Relaxed structures from a DFT study of Ti on Si's site at the I3 (T2) stacking fault on (0001) in Si (P63/mmc)

They can include metastable forms, forms that only their symmetry keeps from distorting, and reference structures, such as a clean host or a free molecule. Many lattices were held, and may come from another functional. Learned potentials proposed many of the starting structures, and made any amorphous part.

A periodic cell with the fault and a point defect at one site (239 Si and 1 Ti atoms), relaxed in r2SCAN:
240
Lattice="11.487 -6.632 0 0 13.264 0 0 0 31.6319" pbc="T T T"
Si 5.744 -3.316 0.023
Si 9.573 -3.317 0.023
Si 0 0 0.023
Si 3.829 0 0.023
Si 7.658 0 0.023
Si 1.915 3.316 0.023
Si 5.743 3.315 0.023
Si 9.573 3.316 0.023
Si 0 6.632 0.023
Si 3.829 6.632 0.023
Si 7.658 6.632 0.023
Si 1.915 9.949 0.023
Si 5.744 -3.316 2.39
Si 9.573 -3.317 2.389
Si 0 0 2.391
Si 3.829 0 2.391
Si 7.658 -0.001 2.39
Si 1.915 3.315 2.391
Si 5.743 3.315 2.39
Si 9.573 3.316 2.39
Si 0.001 6.631 2.39
Si 3.829 6.631 2.39
Si 7.659 6.631 2.39
Si 1.915 9.949 2.389
Si 7.659 -4.421 3.186
Si 1.915 -1.105 3.189
Si 5.744 -1.105 3.189
Si 9.573 -1.106 3.186
Si 0.001 2.21 3.189
Si 3.829 2.21 3.189
Si 7.658 2.211 3.186
Si 1.915 5.526 3.189
Si 5.744 5.526 3.186
Si 9.573 5.527 3.189
Si 0.001 8.843 3.186
Si 3.829 8.843 3.186
Si 7.659 -4.421 5.553
Si 1.915 -1.106 5.557
Si 5.744 -1.106 5.557
Si 9.573 -1.106 5.553
Si 0.001 2.21 5.557
Si 3.829 2.21 5.557
Si 7.658 2.211 5.553
Si 1.915 5.526 5.557
Si 5.744 5.526 5.553
Si 9.573 5.526 5.557
Si 0.001 8.843 5.553
Si 3.829 8.843 5.553
Si 9.572 -3.316 6.354
Si 0.001 0 6.356
Si 3.829 -0.001 6.356
Si 7.66 0.001 6.351
Si 11.486 0.001 6.351
Si 1.915 3.316 6.356
Si 5.744 3.316 6.354
Si 9.573 3.314 6.351
Si 3.831 6.633 6.351
Si 7.656 6.633 6.35
Si 1.915 9.947 6.354
Si 5.744 9.945 6.351
Si 9.572 -3.316 8.722
Si 3.832 -0.002 8.724
Si 7.663 0.001 8.717
Si 11.484 0.004 8.717
Si 1.915 3.318 8.724
Si 5.745 3.316 8.722
Si 9.571 3.311 8.717
Si 3.833 6.636 8.717
Si 7.653 6.633 8.717
Si 11.486 6.63 8.724
Si 1.915 9.947 8.722
Si 5.746 9.942 8.717
Si 7.66 -4.423 9.522
Si 5.753 -1.111 9.505
Si 9.575 -1.105 9.522
Si -0.001 2.212 9.521
Si 3.832 2.211 9.521
Si 7.658 2.209 9.522
Si 1.915 5.537 9.504
Si 5.743 5.527 9.522
Si 9.564 5.521 9.504
Si 0 8.844 9.522
Si 3.831 8.844 9.522
Si 1.915 12.156 9.521
Si 7.658 -4.422 11.893
Si 11.484 -4.419 11.891
Si 5.758 -1.113 11.868
Si 9.573 -1.104 11.893
Si 3.834 2.213 11.891
Si 7.66 2.21 11.893
Si 1.915 5.543 11.867
Si 5.744 5.528 11.893
Si 9.559 5.519 11.867
Si 0 8.842 11.893
Si 3.831 8.842 11.893
Si 1.916 12.154 11.891
Si 5.744 -3.316 12.689
Si 9.571 -3.315 12.69
Si 3.847 -0.01 12.652
Si 7.659 0 12.689
Si 1.915 3.336 12.652
Si 5.747 3.317 12.69
Si 9.573 3.316 12.689
Si 0.001 6.632 12.689
Si 3.83 6.632 12.688
Si 7.659 6.632 12.688
Si 11.47 6.622 12.652
Si 1.915 9.945 12.69
Si 9.572 -3.314 15.042
Si 3.94 -0.063 14.985
Si 7.675 -0.003 15.042
Si 11.481 0.017 15.042
Si 5.747 3.318 15.042
Si 9.563 3.303 15.042
Si 1.916 3.443 14.985
Si 3.835 6.648 15.042
Si 7.642 6.63 15.042
Si 11.377 6.568 14.985
Si 1.916 9.946 15.042
Si 5.755 9.935 15.042
Si 7.658 -2.21 15.838
Si 11.473 -2.186 15.841
Si 5.772 1.108 15.841
Si 9.573 1.106 15.842
Si 3.846 4.445 15.841
Si 7.661 4.423 15.838
Si 11.476 4.397 15.841
Si 1.915 7.737 15.838
Si 5.744 7.738 15.841
Si 9.546 7.74 15.841
Si 3.843 11.028 15.841
Ti 1.915 1.105 15.867
Si 3.833 -2.211 18.214
Si 7.659 -2.21 18.211
Si 5.747 1.103 18.214
Si 9.573 1.106 18.213
Si 0.002 4.425 18.214
Si 3.829 4.425 18.214
Si 7.659 4.422 18.211
Si 11.484 4.422 18.215
Si 1.915 7.738 18.211
Si 5.745 7.738 18.213
Si 9.572 7.735 18.214
Si 1.916 1.106 18.359
Si 5.746 -3.316 19.009
Si 9.573 -3.315 19.005
Si 3.852 -0.012 19.039
Si 7.661 0 19.009
Si 1.915 3.342 19.039
Si 5.745 3.317 19.005
Si 9.572 3.316 19.009
Si 0.001 6.634 19.009
Si 3.83 6.635 19.009
Si 7.658 6.632 19.009
Si 11.466 6.62 19.039
Si 1.915 9.948 19.005
Si 5.746 -3.316 21.361
Si 9.573 -3.316 21.358
Si 3.845 -0.009 21.383
Si 7.66 -0.001 21.361
Si 1.915 3.335 21.383
Si 5.743 3.316 21.358
Si 9.57 3.316 21.361
Si 0.001 6.634 21.361
Si 3.829 6.635 21.361
Si 7.657 6.631 21.361
Si 11.471 6.623 21.383
Si 1.915 9.949 21.358
Si 7.659 -4.422 22.154
Si 1.915 -1.106 22.155
Si 5.756 -1.112 22.171
Si 9.575 -1.105 22.154
Si 0 2.212 22.155
Si 3.83 2.212 22.155
Si 7.658 2.21 22.154
Si 1.915 5.541 22.171
Si 5.742 5.527 22.154
Si 9.561 5.52 22.171
Si -0.001 8.845 22.154
Si 3.83 8.845 22.154
Si 7.659 -4.422 24.524
Si 1.915 -1.106 24.525
Si 5.75 -1.108 24.536
Si 9.574 -1.105 24.525
Si -0.001 2.212 24.525
Si 3.83 2.212 24.525
Si 7.658 2.21 24.525
Si 1.915 5.534 24.536
Si 5.743 5.527 24.524
Si 9.567 5.524 24.536
Si 0 8.844 24.525
Si 3.83 8.844 24.524
Si 9.572 -3.316 25.324
Si -0.001 0 25.322
Si 3.83 0 25.323
Si 7.661 0.001 25.327
Si 11.485 0.003 25.327
Si 1.915 3.317 25.323
Si 5.744 3.317 25.324
Si 9.571 3.313 25.327
Si 3.831 6.635 25.327
Si 7.655 6.633 25.327
Si 1.915 9.948 25.324
Si 5.745 9.945 25.327
Si 5.744 -3.317 27.693
Si 9.572 -3.316 27.691
Si 0 0 27.69
Si 3.829 0 27.69
Si 7.659 0.001 27.693
Si 1.915 3.316 27.69
Si 5.744 3.316 27.691
Si 9.573 3.315 27.693
Si -0.001 6.633 27.693
Si 3.83 6.633 27.693
Si 7.657 6.633 27.693
Si 1.915 9.948 27.691
Si 7.659 -4.421 28.491
Si 1.915 -1.105 28.488
Si 5.744 -1.105 28.489
Si 9.573 -1.106 28.491
Si 0 2.211 28.488
Si 3.829 2.211 28.488
Si 7.658 2.211 28.491
Si 1.915 5.527 28.488
Si 5.744 5.527 28.491
Si 9.573 5.527 28.488
Si 0.001 8.843 28.491
Si 3.829 8.843 28.491
Si 7.658 -4.421 30.858
Si 1.915 -1.105 30.856
Si 5.743 -1.105 30.856
Si 9.573 -1.106 30.858
Si 0.001 2.21 30.856
Si 3.829 2.211 30.856
Si 7.658 2.211 30.858
Si 1.915 5.526 30.856
Si 5.744 5.526 30.858
Si 9.573 5.527 30.856
Si 0.001 8.843 30.858
Si 3.829 8.843 30.858

A periodic cell with the fault and a point defect at one site (239 Si and 1 Ti atoms), relaxed in r2SCAN:
240
Lattice="11.487 -6.632 0 0 13.264 0 0 0 31.6319" pbc="T T T"
Si 5.744 -3.316 0.021
Si 9.573 -3.316 0.022
Si 0 0 0.023
Si 3.829 0 0.022
Si 7.658 0 0.021
Si 1.914 3.316 0.022
Si 5.744 3.316 0.021
Si 9.573 3.316 0.022
Si 0 6.632 0.021
Si 3.829 6.632 0.021
Si 7.659 6.632 0.022
Si 1.915 9.948 0.022
Si 5.744 -3.316 2.388
Si 9.573 -3.316 2.39
Si 0 0 2.391
Si 3.829 0 2.39
Si 7.658 0 2.389
Si 1.914 3.316 2.39
Si 5.744 3.316 2.388
Si 9.572 3.316 2.39
Si 0 6.632 2.388
Si 3.829 6.632 2.388
Si 7.658 6.632 2.39
Si 1.915 9.948 2.39
Si 7.658 -4.421 3.186
Si 1.915 -1.105 3.189
Si 5.745 -1.106 3.187
Si 9.573 -1.105 3.187
Si 0.001 2.211 3.19
Si 3.83 2.211 3.186
Si 7.658 2.21 3.187
Si 1.915 5.528 3.187
Si 5.743 5.527 3.187
Si 9.573 5.527 3.189
Si 0 8.842 3.186
Si 3.83 8.843 3.187
Si 7.657 -4.42 5.553
Si 1.915 -1.105 5.558
Si 5.745 -1.106 5.555
Si 9.573 -1.104 5.555
Si 0.001 2.211 5.558
Si 3.831 2.212 5.553
Si 7.658 2.21 5.555
Si 1.915 5.528 5.555
Si 5.743 5.526 5.555
Si 9.573 5.527 5.558
Si 0.001 8.841 5.553
Si 3.831 8.842 5.555
Si 5.744 -3.316 6.355
Si 9.57 -3.315 6.351
Si 0.001 0 6.359
Si 3.832 0.001 6.351
Si 7.658 0 6.355
Si 1.917 3.317 6.351
Si 5.744 3.316 6.355
Si 9.573 3.313 6.35
Si 0.001 6.632 6.355
Si 3.83 6.632 6.355
Si 7.656 6.634 6.35
Si 1.915 9.945 6.35
Si 5.745 -3.317 8.724
Si 9.569 -3.311 8.717
Si 0.001 0 8.727
Si 3.835 0.001 8.717
Si 7.658 0 8.724
Si 1.919 3.32 8.717
Si 5.743 3.315 8.724
Si 9.572 3.31 8.717
Si 0 6.633 8.724
Si 3.83 6.631 8.723
Si 7.653 6.634 8.717
Si 1.917 9.942 8.717
Si 7.659 -4.422 9.523
Si 1.925 -1.112 9.505
Si 5.745 -1.106 9.522
Si 9.573 -1.104 9.522
Si 0 2.223 9.505
Si 3.829 2.21 9.523
Si 7.658 2.21 9.522
Si 1.915 5.528 9.522
Si 5.743 5.526 9.522
Si 9.563 5.521 9.505
Si 0.001 8.843 9.522
Si 3.831 8.842 9.522
Si 7.655 -4.42 11.894
Si 1.929 -1.114 11.871
Si 5.744 -1.104 11.893
Si 9.572 -1.106 11.893
Si 0 2.227 11.871
Si 3.832 2.212 11.894
Si 7.66 2.21 11.893
Si 1.916 5.526 11.893
Si 5.744 5.528 11.893
Si 9.559 5.519 11.871
Si 0 8.839 11.894
Si 3.828 8.842 11.893
Si 0 0 12.583
Si 5.741 -3.314 12.691
Si 9.571 -3.317 12.687
Si 3.829 0.002 12.687
Si 7.658 0 12.687
Si 1.916 3.315 12.687
Si 5.746 3.318 12.691
Si 9.574 3.315 12.687
Si 0 6.628 12.691
Si 3.829 6.632 12.687
Si 7.658 6.633 12.687
Si 1.913 9.947 12.687
Si 5.744 -3.316 15.044
Si 9.559 -3.284 15.04
Si 3.863 -0.004 15.04
Si 7.658 0 15.036
Si 1.928 3.347 15.04
Si 5.743 3.316 15.044
Si 9.552 3.289 15.04
Si 0.001 6.632 15.044
Si 3.829 6.632 15.036
Si 7.625 6.628 15.041
Si 1.935 9.92 15.04
Ti 0 0 15.09
Si 3.831 -2.212 15.843
Si 7.646 -2.193 15.836
Si 5.764 1.107 15.836
Si 9.565 1.087 15.836
Si 0 4.424 15.843
Si 3.841 4.439 15.836
Si 7.656 4.42 15.843
Si 1.924 7.718 15.836
Si 5.723 7.74 15.836
Si 9.442 -5.451 15.899
Si 2.046 1.181 15.899
Si 0 10.902 15.899
Si 9.552 -5.514 18.244
Si 3.828 -2.21 18.216
Si 7.656 -2.208 18.209
Si 1.935 1.117 18.245
Si 5.746 1.106 18.209
Si 9.571 1.103 18.209
Si 0 4.42 18.216
Si 3.831 4.423 18.209
Si 7.659 4.422 18.216
Si 1.916 7.735 18.209
Si 5.741 7.738 18.209
Si 0 11.03 18.245
Si 5.744 -3.316 19.006
Si 9.57 -3.304 19.021
Si 0 0 18.996
Si 3.841 -0.003 19.021
Si 7.658 0 19.008
Si 1.918 3.328 19.021
Si 5.744 3.316 19.006
Si 9.564 3.308 19.021
Si 0 6.633 19.006
Si 3.829 6.632 19.007
Si 7.647 6.629 19.02
Si 1.923 9.94 19.021
Si 5.744 -3.316 21.358
Si 9.572 -3.31 21.368
Si 0 0 21.352
Si 3.834 -0.002 21.368
Si 7.658 0 21.359
Si 1.915 3.322 21.368
Si 5.743 3.316 21.358
Si 9.567 3.312 21.368
Si 0 6.632 21.358
Si 3.829 6.632 21.359
Si 7.653 6.63 21.368
Si 1.919 9.944 21.368
Si 7.657 -4.421 22.155
Si 1.914 -1.105 22.152
Si 5.747 -1.108 22.159
Si 9.573 -1.1 22.159
Si 0 2.21 22.152
Si 3.83 2.211 22.155
Si 7.654 2.208 22.159
Si 1.915 5.532 22.159
Si 5.74 5.524 22.158
Si 9.573 5.527 22.152
Si 0 8.842 22.155
Si 3.833 8.841 22.158
Si 7.658 -4.421 24.524
Si 1.915 -1.105 24.522
Si 5.745 -1.106 24.527
Si 9.573 -1.103 24.527
Si 0 2.211 24.522
Si 3.83 2.211 24.525
Si 7.656 2.21 24.527
Si 1.915 5.529 24.527
Si 5.742 5.526 24.527
Si 9.573 5.527 24.522
Si 0 8.842 24.524
Si 3.831 8.842 24.527
Si 5.744 -3.316 25.325
Si 9.573 -3.316 25.321
Si 0 0 25.32
Si 3.829 0 25.322
Si 7.658 0 25.326
Si 1.914 3.316 25.321
Si 5.743 3.316 25.325
Si 9.572 3.316 25.321
Si 0 6.633 25.325
Si 3.829 6.632 25.325
Si 7.658 6.632 25.321
Si 1.915 9.948 25.321
Si 5.744 -3.316 27.692
Si 9.573 -3.316 27.689
Si 0 0 27.688
Si 3.829 0 27.689
Si 7.658 0 27.692
Si 1.915 3.316 27.689
Si 5.743 3.316 27.692
Si 9.573 3.316 27.689
Si 0 6.632 27.692
Si 3.829 6.632 27.692
Si 7.658 6.632 27.689
Si 1.914 9.948 27.689
Si 7.659 -4.421 28.488
Si 1.915 -1.105 28.488
Si 5.743 -1.105 28.489
Si 9.573 -1.106 28.489
Si 0 2.211 28.488
Si 3.829 2.211 28.488
Si 7.659 2.211 28.488
Si 1.915 5.526 28.488
Si 5.744 5.527 28.488
Si 9.573 5.527 28.487
Si 0 8.843 28.488
Si 3.829 8.843 28.488
Si 7.659 -4.421 30.856
Si 1.915 -1.105 30.856
Si 5.743 -1.105 30.856
Si 9.573 -1.106 30.856
Si 0 2.21 30.856
Si 3.829 2.211 30.856
Si 7.659 2.211 30.856
Si 1.915 5.526 30.856
Si 5.744 5.527 30.856
Si 9.573 5.527 30.855
Si 0.001 8.843 30.856
Si 3.829 8.843 30.856

A periodic cell with the fault and a point defect at one site (239 Si and 1 Ti atoms), relaxed in r2SCAN:
240
Lattice="11.487 -6.632 0 0 13.264 0 0 0 31.6319" pbc="T T T"
Si 5.743 -3.316 0.02
Si 9.573 -3.316 0.022
Si 0 0 0.023
Si 3.828 0 0.022
Si 7.658 0 0.02
Si 1.914 3.316 0.022
Si 5.743 3.316 0.02
Si 9.572 3.316 0.022
Si 0 6.632 0.02
Si 3.829 6.632 0.02
Si 7.658 6.631 0.022
Si 1.914 9.948 0.022
Si 5.743 -3.316 2.387
Si 9.573 -3.316 2.39
Si 0 0 2.391
Si 3.828 -0.001 2.39
Si 7.658 0 2.387
Si 1.913 3.316 2.39
Si 5.743 3.316 2.387
Si 9.572 3.316 2.39
Si 0 6.631 2.387
Si 3.829 6.632 2.387
Si 7.658 6.631 2.39
Si 1.915 9.948 2.39
Si 7.657 -4.421 3.185
Si 1.914 -1.105 3.191
Si 5.745 -1.106 3.186
Si 9.572 -1.104 3.186
Si 0 2.21 3.19
Si 3.83 2.211 3.185
Si 7.657 2.21 3.186
Si 1.914 5.528 3.186
Si 5.742 5.526 3.186
Si 9.573 5.527 3.191
Si 0 8.841 3.185
Si 3.83 8.842 3.186
Si 7.654 -4.42 5.551
Si 1.914 -1.106 5.56
Si 5.746 -1.107 5.553
Si 9.572 -1.103 5.554
Si 0 2.21 5.559
Si 3.833 2.213 5.551
Si 7.655 2.208 5.554
Si 1.915 5.53 5.553
Si 5.741 5.525 5.554
Si 9.573 5.526 5.56
Si 0 8.838 5.551
Si 3.831 8.84 5.554
Si 9.568 -3.313 6.347
Si 3.834 0.002 6.347
Si 1.919 3.319 6.347
Si 9.572 3.309 6.347
Si 7.653 6.634 6.347
Si 1.914 9.942 6.347
Si 5.742 -3.316 6.357
Si 0 -0.001 6.365
Si 7.657 -0.001 6.357
Si 5.744 3.317 6.357
Si -0.001 6.63 6.357
Si 3.829 6.632 6.357
Si 5.743 -3.316 8.727
Si 9.564 -3.308 8.712
Si 0 -0.001 8.739
Si 3.84 0.003 8.712
Si 7.658 0 8.726
Si 1.923 3.324 8.712
Si 5.743 3.316 8.727
Si 9.569 3.304 8.712
Si 0 6.631 8.727
Si 3.829 6.632 8.726
Si 7.646 6.635 8.712
Si 1.917 9.936 8.712
Si 7.659 -4.422 9.522
Si 1.936 -1.118 9.494
Si 5.746 -1.106 9.529
Si 9.571 -1.103 9.529
Si 0 2.234 9.494
Si 3.828 2.21 9.521
Si 7.656 2.208 9.529
Si 1.916 5.529 9.529
Si 5.741 5.526 9.529
Si 9.552 5.514 9.494
Si 0 8.843 9.522
Si 3.831 8.84 9.529
Si 2.045 -1.181 11.837
Si 0.001 2.362 11.837
Si 9.44 5.449 11.838
Si 7.656 -4.42 11.893
Si 5.764 -1.108 11.9
Si 9.564 -1.087 11.9
Si 3.832 2.212 11.893
Si 7.646 2.194 11.9
Si 1.922 5.545 11.9
Si 5.723 5.524 11.9
Si 0 8.84 11.893
Si 3.841 8.825 11.9
Ti 11.485 -6.632 12.644
Si 5.743 -3.316 12.693
Si 9.552 -3.289 12.696
Si 3.863 0.004 12.696
Si 7.658 -0.001 12.7
Si 1.935 3.343 12.696
Si 5.744 3.316 12.693
Si 9.559 3.284 12.697
Si 0 6.632 12.693
Si 3.829 6.632 12.7
Si 7.624 6.636 12.697
Si 1.928 9.916 12.696
Si 5.747 -3.318 15.046
Si 9.574 -3.315 15.049
Si 3.829 -0.002 15.049
Si 7.658 -0.001 15.049
Si 1.913 3.317 15.049
Si 5.741 3.314 15.046
Si 9.571 3.316 15.05
Si 0 6.636 15.046
Si 3.829 6.632 15.049
Si 7.658 6.631 15.05
Si 1.916 9.949 15.049
Si 0 -0.001 15.153
Si 3.832 -2.212 15.841
Si 7.659 -2.211 15.843
Si 5.743 1.104 15.843
Si 9.571 1.106 15.843
Si 0 4.425 15.841
Si 3.828 4.422 15.843
Si 7.655 4.42 15.842
Si 1.915 7.738 15.843
Si 5.743 7.735 15.843
Si 9.559 -5.519 15.865
Si 1.928 1.113 15.865
Si 0 11.037 15.865
Si 9.562 -5.521 18.233
Si 3.829 -2.21 18.215
Si 7.657 -2.21 18.215
Si 1.925 1.112 18.233
Si 5.745 1.106 18.215
Si 9.572 1.104 18.216
Si 0 4.421 18.215
Si 3.83 4.423 18.215
Si 7.658 4.422 18.215
Si 1.914 7.736 18.215
Si 5.742 7.738 18.216
Si 0 11.041 18.233
Si 5.743 -3.315 19.009
Si 9.572 -3.31 19.016
Si 0.001 0 19.005
Si 3.835 -0.002 19.016
Si 7.658 0 19.01
Si 1.916 3.322 19.016
Si 5.744 3.317 19.009
Si 9.568 3.312 19.016
Si 0 6.632 19.009
Si 3.829 6.633 19.01
Si 7.653 6.631 19.016
Si 1.919 9.944 19.016
Si 5.743 -3.316 21.36
Si 9.573 -3.313 21.365
Si 0 0 21.356
Si 3.831 -0.002 21.364
Si 7.658 0 21.361
Si 1.914 3.319 21.364
Si 5.743 3.316 21.36
Si 9.569 3.315 21.365
Si 0 6.632 21.36
Si 3.829 6.632 21.361
Si 7.655 6.63 21.365
Si 1.917 9.947 21.364
Si 7.658 -4.421 22.154
Si 1.914 -1.105 22.153
Si 5.745 -1.106 22.157
Si 9.573 -1.103 22.157
Si 0 2.21 22.153
Si 3.829 2.211 22.153
Si 7.656 2.21 22.157
Si 1.914 5.529 22.157
Si 5.741 5.526 22.157
Si 9.573 5.527 22.153
Si 0 8.843 22.154
Si 3.831 8.842 22.157
Si 7.658 -4.421 24.524
Si 1.915 -1.105 24.523
Si 5.744 -1.106 24.526
Si 9.573 -1.104 24.526
Si 0 2.211 24.523
Si 3.829 2.211 24.523
Si 7.657 2.21 24.526
Si 1.914 5.528 24.526
Si 5.743 5.526 24.526
Si 9.573 5.527 24.523
Si 0 8.843 24.523
Si 3.83 8.843 24.526
Si 5.744 -3.316 25.323
Si 9.573 -3.316 25.321
Si 0 0 25.321
Si 3.829 0 25.321
Si 7.658 0 25.324
Si 1.914 3.316 25.321
Si 5.743 3.316 25.323
Si 9.572 3.316 25.321
Si 0 6.633 25.323
Si 3.829 6.632 25.324
Si 7.658 6.632 25.321
Si 1.914 9.948 25.321
Si 5.744 -3.316 27.69
Si 9.572 -3.316 27.689
Si 0 0 27.688
Si 3.828 0 27.689
Si 7.658 0 27.69
Si 1.914 3.316 27.689
Si 5.743 3.316 27.69
Si 9.573 3.316 27.689
Si 0 6.632 27.69
Si 3.829 6.632 27.69
Si 7.658 6.632 27.689
Si 1.914 9.948 27.689
Si 7.658 -4.421 28.488
Si 1.914 -1.105 28.487
Si 5.743 -1.105 28.487
Si 9.572 -1.106 28.487
Si 0 2.21 28.487
Si 3.828 2.21 28.488
Si 7.658 2.211 28.487
Si 1.914 5.526 28.487
Si 5.744 5.527 28.487
Si 9.573 5.527 28.487
Si 0 8.843 28.488
Si 3.829 8.843 28.487
Si 7.658 -4.422 30.856
Si 1.914 -1.105 30.855
Si 5.743 -1.105 30.855
Si 9.572 -1.106 30.855
Si 0 2.21 30.855
Si 3.828 2.21 30.856
Si 7.658 2.211 30.855
Si 1.914 5.526 30.855
Si 5.744 5.527 30.855
Si 9.573 5.527 30.855
Si 0 8.843 30.856
Si 3.828 8.843 30.855

A periodic cell with the fault and a point defect at one site (239 Si and 1 Ti atoms), relaxed in r2SCAN:
240
Lattice="11.487 -6.632 0 0 13.264 0 0 0 31.6319" pbc="T T T"
Si 5.744 -3.317 0.018
Si 9.572 -3.316 0.019
Si -0.001 -0.001 0.016
Si 3.829 0 0.021
Si 7.659 -0.001 0.017
Si 1.915 3.316 0.021
Si 5.744 3.316 0.021
Si 9.573 3.316 0.018
Si 0 6.632 0.018
Si 3.829 6.633 0.017
Si 7.659 6.632 0.018
Si 1.915 9.947 0.018
Si 9.572 -3.316 2.386
Si 3.829 -0.001 2.389
Si 7.661 -0.002 2.383
Si 1.915 3.316 2.389
Si 5.744 3.316 2.389
Si 9.574 3.316 2.386
Si -0.001 6.632 2.386
Si 3.83 6.634 2.383
Si 7.66 6.632 2.386
Si 11.485 6.63 2.383
Si 1.915 9.946 2.386
Si 5.744 9.946 2.386
Si 7.659 -4.422 3.186
Si 11.485 -4.424 3.18
Si 5.747 -1.107 3.18
Si 9.574 -1.106 3.187
Si 3.83 2.21 3.189
Si 7.661 2.208 3.18
Si 1.916 5.53 3.18
Si 5.744 5.53 3.18
Si 9.573 5.526 3.187
Si 0.001 8.842 3.186
Si 3.83 8.843 3.187
Si 1.912 12.157 3.18
Si 11.48 -4.424 5.546
Si 5.75 -1.111 5.546
Si 7.666 2.208 5.546
Si 1.913 5.534 5.546
Si 5.746 5.534 5.546
Si 1.91 12.153 5.546
Si 7.659 -4.422 5.555
Si 9.572 -1.105 5.556
Si 3.83 2.21 5.557
Si 9.575 5.527 5.556
Si 0.001 8.842 5.555
Si 3.83 8.841 5.556
Si 3.83 -0.016 6.331
Si 1.902 3.323 6.331
Si 5.757 3.323 6.331
Si 9.571 -3.316 6.354
Si 0.002 0 6.355
Si 7.657 0 6.355
Si 11.486 0.001 6.354
Si 9.575 3.316 6.354
Si 3.83 6.63 6.355
Si 7.66 6.633 6.354
Si 1.915 9.945 6.354
Si 5.744 9.945 6.354
Si 9.571 -3.317 8.724
Si 0.001 -0.001 8.726
Si 3.83 -0.024 8.695
Si 7.659 -0.001 8.726
Si 1.895 3.327 8.695
Si 5.764 3.326 8.695
Si 9.575 3.316 8.724
Si 0 6.632 8.724
Si 3.829 6.631 8.726
Si 7.659 6.633 8.724
Si 1.914 9.945 8.724
Si 5.745 9.946 8.724
Si 3.829 2.209 9.392
Si 7.659 -4.422 9.526
Si 5.743 -1.109 9.522
Si 9.574 -1.106 9.525
Si -0.001 2.212 9.522
Si 7.66 2.212 9.522
Si 1.912 5.526 9.522
Si 5.747 5.526 9.522
Si 9.573 5.526 9.525
Si 0 8.842 9.526
Si 3.83 8.842 9.525
Si 1.916 12.155 9.522
Si 7.658 -4.422 11.895
Si 11.459 -4.424 11.894
Si 5.76 -1.131 11.894
Si 9.574 -1.106 11.896
Ti 3.83 2.21 11.881
Si 7.687 2.208 11.894
Si 9.572 5.525 11.896
Si 1.902 5.551 11.894
Si 5.756 5.551 11.894
Si 0.001 8.842 11.895
Si 3.83 8.842 11.896
Si 1.899 12.135 11.894
Si 9.557 -3.314 12.693
Si 7.66 -0.002 12.693
Si 11.477 0.013 12.694
Si 9.59 3.318 12.693
Si 3.829 6.633 12.693
Si 7.669 6.644 12.693
Si 11.485 6.63 12.693
Si 1.91 9.931 12.693
Si 5.75 9.931 12.694
Si 3.83 -0.131 12.752
Si 1.802 3.379 12.751
Si 5.858 3.38 12.752
Si 5.744 -3.317 15.047
Si 9.573 -3.316 15.047
Si 7.661 -0.002 15.045
Si 9.572 3.316 15.047
Si 0 6.631 15.047
Si 3.829 6.634 15.045
Si 7.659 6.631 15.047
Si 11.485 6.63 15.046
Si 1.915 9.947 15.046
Si 3.829 -0.022 15.084
Si 1.897 3.326 15.084
Si 5.762 3.326 15.084
Si 9.572 -5.526 15.841
Si 7.658 -2.212 15.841
Si 1.911 1.102 15.844
Si 5.748 1.102 15.844
Si 9.574 1.106 15.841
Si 3.829 4.425 15.844
Si 1.914 7.737 15.841
Si 5.745 7.737 15.841
Si 0 11.051 15.841
Si 11.472 -2.203 15.869
Si 7.672 4.429 15.869
Si 3.829 11.036 15.869
Si 9.573 -5.525 18.214
Si 7.656 -2.211 18.215
Si 11.478 -2.206 18.234
Si 1.913 1.104 18.215
Si 5.745 1.104 18.216
Si 9.572 1.107 18.214
Si 3.829 4.423 18.215
Si 7.667 4.426 18.234
Si 1.914 7.736 18.214
Si 5.744 7.736 18.214
Si 3.829 11.042 18.234
Si 0.002 11.053 18.214
Si 9.567 -3.317 19.015
Si -0.001 -0.001 19.009
Si 3.829 -0.002 19.008
Si 7.659 0 19.01
Si 11.485 0.006 19.015
Si 1.913 3.317 19.008
Si 5.746 3.317 19.008
Si 9.578 3.315 19.015
Si 3.829 6.633 19.009
Si 7.66 6.637 19.015
Si 1.911 9.943 19.015
Si 5.748 9.943 19.015
Si 5.746 -3.318 21.364
Si 9.57 -3.318 21.364
Si -0.001 -0.001 21.359
Si 3.829 0 21.358
Si 7.658 -0.001 21.36
Si 1.915 3.315 21.358
Si 5.743 3.316 21.358
Si 9.575 3.314 21.364
Si 0 6.634 21.364
Si 3.829 6.632 21.359
Si 7.658 6.635 21.364
Si 1.912 9.946 21.364
Si 7.658 -4.421 22.161
Si 1.914 -1.105 22.152
Si 5.743 -1.105 22.153
Si 9.573 -1.106 22.154
Si 0 2.21 22.152
Si 3.829 2.21 22.153
Si 7.658 2.211 22.152
Si 1.915 5.526 22.152
Si 5.743 5.526 22.152
Si 9.572 5.526 22.154
Si 0 8.842 22.161
Si 3.829 8.843 22.154
Si 7.658 -4.421 24.527
Si 1.915 -1.105 24.522
Si 5.744 -1.105 24.522
Si 9.573 -1.105 24.523
Si 0.001 2.21 24.522
Si 3.829 2.21 24.522
Si 7.658 2.21 24.522
Si 1.915 5.526 24.522
Si 5.744 5.526 24.522
Si 9.573 5.527 24.523
Si 0 8.842 24.527
Si 3.829 8.842 24.523
Si 5.743 -3.316 25.321
Si 9.573 -3.316 25.321
Si 0 0 25.32
Si 3.829 0 25.32
Si 7.658 0 25.32
Si 1.915 3.316 25.32
Si 5.743 3.316 25.32
Si 9.572 3.316 25.321
Si 0 6.631 25.321
Si 3.829 6.631 25.32
Si 7.658 6.631 25.321
Si 1.915 9.948 25.321
Si 5.744 -3.316 27.688
Si 9.573 -3.317 27.688
Si 0 0 27.687
Si 3.829 0 27.687
Si 7.658 0 27.688
Si 1.915 3.316 27.687
Si 5.743 3.316 27.687
Si 9.572 3.316 27.688
Si 0.001 6.631 27.688
Si 3.829 6.631 27.688
Si 7.658 6.631 27.688
Si 1.915 9.948 27.688
Si 7.658 -4.422 28.485
Si 1.915 -1.105 28.486
Si 5.744 -1.105 28.486
Si 9.573 -1.106 28.485
Si 0.001 2.211 28.486
Si 3.829 2.21 28.486
Si 7.658 2.211 28.486
Si 1.915 5.526 28.486
Si 5.744 5.526 28.486
Si 9.573 5.526 28.484
Si 0 8.842 28.484
Si 3.829 8.843 28.484
Si 7.659 -4.422 30.852
Si 1.915 -1.106 30.853
Si 5.744 -1.106 30.853
Si 9.573 -1.106 30.851
Si 0.001 2.211 30.853
Si 3.83 2.21 30.854
Si 7.658 2.211 30.853
Si 1.915 5.526 30.853
Si 5.744 5.526 30.853
Si 9.573 5.526 30.851
Si 0.001 8.842 30.852
Si 3.83 8.843 30.851
